Relaxed structures from a DFT study of gaseous SnMe2(tBu); name: (tert-butyl)dimethyltin

They can include metastable forms and fragments. An ion may have rearranged or come apart. Learned potentials proposed many of the starting structures.

The neutral form of SnMe2(tBu) (6 C, 15 H and 1 Sn atoms, doublet), relaxed in ωB97X-D3(BJ):
22
pbc="F F F"
Sn 1.335 0.199 0.488
C 2.333 -0.872 -1.096
H 1.793 -1.812 -1.297
H 3.366 -1.121 -0.809
H 2.362 -0.279 -2.022
C 1.184 -1.162 2.155
H 0.55 -0.746 2.951
H 0.741 -2.111 1.81
H 2.177 -1.377 2.576
C -0.655 1.489 -1.458
C -0.703 0.63 -0.192
C -1.359 -0.724 -0.499
C -1.479 1.35 0.915
H -0.089 0.996 -2.266
H -0.187 2.469 -1.269
H -1.677 1.676 -1.838
H -0.82 -1.274 -1.288
H -1.406 -1.37 0.393
H -2.397 -0.575 -0.853
H -1.512 0.756 1.844
H -1.031 2.328 1.156
H -2.524 1.53 0.6

The cation of SnMe2(tBu) (6 C, 15 H and 1 Sn atoms, charge +1, singlet), relaxed in ωB97X-D3(BJ):
22
pbc="F F F"
Sn 0.863 -0.585 0.408
C 1.442 -0.504 2.428
H 1.282 0.503 2.838
H 2.494 -0.802 2.54
H 0.815 -1.214 2.993
C 1.844 -1.987 -0.813
H 1.337 -2.099 -1.78
H 2.877 -1.641 -0.982
H 1.893 -2.958 -0.296
C -0.321 1.136 -1.747
C -0.73 0.607 -0.367
C -1.913 -0.371 -0.484
C -1.045 1.745 0.608
H -0.067 0.325 -2.449
H 0.532 1.832 -1.693
H -1.167 1.693 -2.185
H -1.701 -1.211 -1.167
H -2.224 -0.779 0.493
H -2.784 0.167 -0.896
H -1.323 1.374 1.607
H -0.201 2.444 0.72
H -1.902 2.326 0.224

The anion of SnMe2(tBu) (6 C, 15 H and 1 Sn atoms, charge -1, singlet), relaxed in ωB97X-D3(BJ):
22
pbc="F F F"
Sn -0.526 1.608 0.061
C -2.473 0.607 0.492
H -3.191 1.338 0.908
H -2.922 0.191 -0.429
H -2.358 -0.212 1.224
C 0.211 1.424 2.16
H -0.073 0.455 2.609
H 1.31 1.523 2.211
H -0.223 2.228 2.781
C 2.015 0.041 -0.791
C 0.517 -0.254 -0.708
C 0.289 -1.468 0.191
C -0.02 -0.554 -2.109
H 2.583 -0.821 -1.211
H 2.439 0.26 0.205
H 2.219 0.917 -1.433
H 0.812 -2.37 -0.202
H 0.662 -1.292 1.214
H -0.783 -1.719 0.271
H 0.13 0.303 -2.79
H -1.103 -0.769 -2.089
H 0.485 -1.436 -2.565

The neutral form of SnMe(tBu) (5 C, 12 H and 1 Sn atoms, singlet), relaxed in ωB97X-D3(BJ):
18
pbc="F F F"
Sn -1.195 1.561 0.436
C 0.589 2.158 1.533
H 0.382 2.952 2.266
H 1.061 1.306 2.05
H 1.329 2.548 0.811
C -0.368 -1.303 0.805
C -0.353 -0.316 -0.371
C 1.075 -0.138 -0.893
C -1.263 -0.832 -1.491
H -0.029 -2.306 0.481
H 0.3 -0.983 1.623
H -1.382 -1.433 1.227
H 1.125 0.597 -1.716
H 1.764 0.199 -0.103
H 1.469 -1.094 -1.291
H -0.912 -1.813 -1.867
H -2.303 -0.963 -1.148
H -1.286 -0.141 -2.351

The cation of SnMe(tBu) (5 C, 12 H and 1 Sn atoms, charge +1, doublet), relaxed in ωB97X-D3(BJ):
18
pbc="F F F"
Sn -0.941 1.62 0.379
C 0.648 2.233 1.661
H 0.281 2.939 2.422
H 1.126 1.378 2.164
H 1.412 2.752 1.056
C -0.389 -1.301 0.802
C -0.332 -0.489 -0.478
C 1.063 -0.159 -0.976
C -1.318 -0.9 -1.546
H -0.019 -2.319 0.574
H 0.263 -0.905 1.598
H -1.416 -1.416 1.184
H 1.057 0.547 -1.822
H 1.729 0.215 -0.183
H 1.514 -1.097 -1.354
H -1.016 -1.893 -1.929
H -2.341 -0.997 -1.154
H -1.323 -0.208 -2.4

The anion of SnMe(tBu) (5 C, 12 H and 1 Sn atoms, charge -1, doublet), relaxed in ωB97X-D3(BJ):
18
pbc="F F F"
Sn -1.164 1.704 0.286
C 0.582 2.137 1.622
H 0.381 3.045 2.219
H 0.776 1.307 2.325
H 1.505 2.314 1.041
C -0.304 -1.282 0.777
C -0.351 -0.303 -0.397
C 1.054 -0.141 -0.978
C -1.286 -0.852 -1.475
H 0.082 -2.28 0.463
H 0.353 -0.917 1.584
H -1.306 -1.437 1.214
H 1.063 0.569 -1.824
H 1.762 0.24 -0.222
H 1.458 -1.111 -1.351
H -0.949 -1.847 -1.847
H -2.315 -0.972 -1.092
H -1.34 -0.173 -2.345
